Relaxed crystal structures

NaAgMnCl4 (P2/m), relaxed in r2SCAN+U+rVV10:
{"group": "P2/m", "cell": {"a": 6.691, "b": 3.794, "c": 6.819, "beta": 108.74}, "sites": [["Mn", "1a", 0, 0, 0], ["Ag", "1e", 0.5, 0.5, 0], ["Na", "1f", 0, 0.5, 0.5], ["Cl", "2m", 0.7692, 0, 0.2322], ["Cl", "2n", 0.2229, 0.5, 0.2203]]}

NaAg2MnCl6 (C2/m), relaxed in r2SCAN+U+rVV10:
{"group": "C2/m", "cell": {"a": 6.699, "b": 11.098, "c": 6.665, "beta": 109.06}, "sites": [["Mn", "2a", 0, 0, 0], ["Ag", "4g", 0, 0.3317, 0], ["Na", "2d", 0, 0.5, 0.5], ["Cl", "4i", 0.7393, 0, 0.2242], ["Cl", "8j", 0.2132, 0.1589, 0.2366]]}

MnPd2Cl6 (P-31m), relaxed in r2SCAN+U+rVV10:
{"group": "P-31m", "cell": {"a": 6.333, "c": 5.716}, "sites": [["Mn", "1a", 0, 0, 0], ["Pd", "2c", "1/3", "2/3", 0], ["Cl", "6k", 0.3353, 0, 0.2443]]}

NaAg4Mn2Cl12 (P2/m), relaxed in r2SCAN+U+rVV10:
{"group": "P2/m", "cell": {"a": 6.798, "b": 10.897, "c": 6.519, "beta": 111.67}, "sites": [["Mn", "1a", 0, 0, 0], ["Mn", "1e", 0.5, 0.5, 0], ["Ag", "2i", 0, 0.3242, 0], ["Ag", "2j", 0.5, 0.8439, 0], ["Na", "1f", 0, 0.5, 0.5], ["Cl", "2m", 0.7631, 0, 0.2346], ["Cl", "2n", 0.2327, 0.5, 0.221], ["Cl", "4o", 0.2244, 0.1644, 0.244], ["Cl", "4o", 0.7112, 0.6608, 0.2417]]}

KAg8Mn4Cl24 (C2/m), relaxed in r2SCAN+U+rVV10:
{"group": "C2/m", "cell": {"a": 13.708, "b": 21.7, "c": 6.593, "beta": 111.28}, "sites": [["K", "2c", 0, 0, 0.5], ["Mn", "4i", 0.2654, 0, 0.0332], ["Mn", "4g", 0, 0.2486, 0], ["Ag", "4g", 0, 0.0889, 0], ["Ag", "4g", 0, 0.4143, 0], ["Ag", "8j", 0.2564, 0.167, 0.0231], ["Cl", "4i", 0.1207, 0, 0.2044], ["Cl", "4i", 0.6164, 0, 0.2109], ["Cl", "8j", 0.3683, 0.2539, 0.2201], ["Cl", "8j", 0.366, 0.0852, 0.2637], ["Cl", "8j", 0.8413, 0.0838, 0.2189], ["Cl", "8j", 0.1084, 0.169, 0.2504], ["Cl", "8j", 0.6055, 0.1679, 0.2359]]}

Li3Ag3Mn2Cl10 (C2/m), relaxed in r2SCAN+U+rVV10:
{"group": "C2/m", "cell": {"a": 33.306, "b": 3.683, "c": 7.685, "beta": 127.76}, "sites": [["Ag", "2a", 0, 0, 0], ["Ag", "4i", 0.1975, 0, -0.0305], ["Mn", "4i", 0.6003, 0, -0.0003], ["Li", "2c", 0, 0, 0.5], ["Li", "4i", 0.8002, 0, 0.4946], ["Cl", "4i", 0.1023, 0, 0.2328], ["Cl", "4i", 0.4961, 0, 0.2586], ["Cl", "4i", 0.9024, 0, 0.2367], ["Cl", "4i", 0.2978, 0, 0.2763], ["Cl", "4i", 0.6974, 0, 0.2597]]}

NaAg4Mn2Cl12 (P-1), relaxed in r2SCAN+U+rVV10:
{"group": "P-1", "cell": {"a": 6.326, "b": 6.741, "c": 11.338, "alpha": 101.07, "beta": 93.83, "gamma": 110.23}, "sites": [["Na", "1a", 0, 0, 0], ["Ag", "2i", 0.0205, 0.5394, 0.1795], ["Ag", "2i", 0.2873, 0.0649, 0.6057], ["Mn", "1e", 0.5, 0.5, 0], ["Mn", "1g", 0, 0.5, 0.5], ["Cl", "2i", 0.1996, 0.2733, 0.4577], ["Cl", "2i", 0.2032, 0.2161, 0.8262], ["Cl", "2i", 0.2551, 0.7757, 0.3736], ["Cl", "2i", 0.2658, 0.705, 0.6676], ["Cl", "2i", 0.2663, 0.7391, 0.9937], ["Cl", "2i", 0.289, 0.3447, 0.1585]]}

NaAg4Mn2Cl12 (P2/m), relaxed in r2SCAN+U+rVV10:
{"group": "P2/m", "cell": {"a": 20.662, "b": 3.66, "c": 7.555, "beta": 126.95}, "sites": [["Ag", "1a", 0, 0, 0], ["Mn", "2n", 0.1744, 0.5, 0.0387], ["Ag", "2m", 0.3352, 0, 0.0165], ["Ag", "1e", 0.5, 0.5, 0], ["Na", "1c", 0, 0, 0.5], ["Cl", "2m", 0.1769, 0, 0.264], ["Cl", "2n", 0.9853, 0.5, 0.2211], ["Cl", "2m", 0.8368, 0, 0.2135], ["Cl", "2n", 0.6746, 0.5, 0.2211], ["Cl", "2m", 0.5118, 0, 0.2423], ["Cl", "2n", 0.332, 0.5, 0.2427]]}
